Relaxed point defects in Ti4GeSi3 (P21/m)

Each is one defect in a periodic cell, named by the atoms that it adds and removes. Nearby atoms may have rearranged, and its site needn't be the most stable one. Unless it was free, the lattice is the bulk crystal's, which may come from another functional.

One interstitial He atom (Ge8HeSi24Ti32), relaxed in r2SCAN with the lattice free:
65
Lattice="5.0316 -7.3249 0.0097 0.0001 14.6498 -0.0001 -10.0423 21.9746 13.1294" pbc="T T T"
Si 3.177 -2.745 0.303
Si 3.191 0.942 0.263
Si 3.161 4.58 0.279
Si 3.192 8.217 0.263
Ti 0.526 11.904 1.016
Ti 0.584 0.935 1.084
Ti 0.584 4.579 1.125
Ti 0.584 8.224 1.085
Ti 3.213 -0.822 2.067
Ti 3.173 2.751 2.092
Ti 3.173 6.408 2.092
Ti 3.213 9.981 2.066
He 2.25 11.904 2.88
Ge 0.786 2.722 2.984
Ge 0.786 6.437 2.984
Ge 0.724 10.038 2.957
Ge 0.724 13.771 2.956
Si -0.637 4.579 3.645
Si -0.791 8.251 3.613
Si -0.766 11.904 3.575
Si -0.791 15.557 3.614
Ti -3.169 8.227 4.498
Ti -3.148 11.904 4.48
Ti -3.169 15.582 4.498
Ti -3.187 19.229 4.568
Ti -0.658 6.419 5.445
Ti -0.647 10.085 5.436
Ti -0.646 13.723 5.436
Ti -0.658 17.389 5.445
Si -3.251 10.075 6.289
Si -3.251 13.734 6.289
Si -3.251 17.388 6.321
Si -3.251 21.07 6.321
Si -1.794 8.25 6.858
Si -1.801 11.904 6.86
Si -1.794 15.558 6.858
Si -1.801 19.229 6.87
Ti -4.393 11.904 7.711
Ti -4.394 15.558 7.716
Ti -4.406 19.229 7.729
Ti -4.393 22.9 7.716
Ti -1.882 10.074 8.66
Ti -1.882 13.735 8.66
Ti -1.881 17.392 8.666
Ti -1.881 21.067 8.666
Si -4.274 13.732 9.547
Si -4.28 17.395 9.544
Si -4.28 21.064 9.544
Si -4.274 24.726 9.547
Ge -5.814 15.567 10.162
Ge -5.817 19.229 10.163
Ge -5.814 22.892 10.162
Ge -5.818 26.554 10.151
Ti -8.236 19.229 11.027
Ti -8.241 22.893 11.015
Ti -8.244 26.554 11.016
Ti -8.241 30.215 11.015
Ti -5.685 17.402 12.031
Ti -5.685 21.057 12.031
Ti -5.674 24.737 12.022
Ti -5.674 28.371 12.022
Si -8.272 21.073 12.828
Si -8.291 24.73 12.823
Si -8.291 28.379 12.824
Si -8.272 32.035 12.827
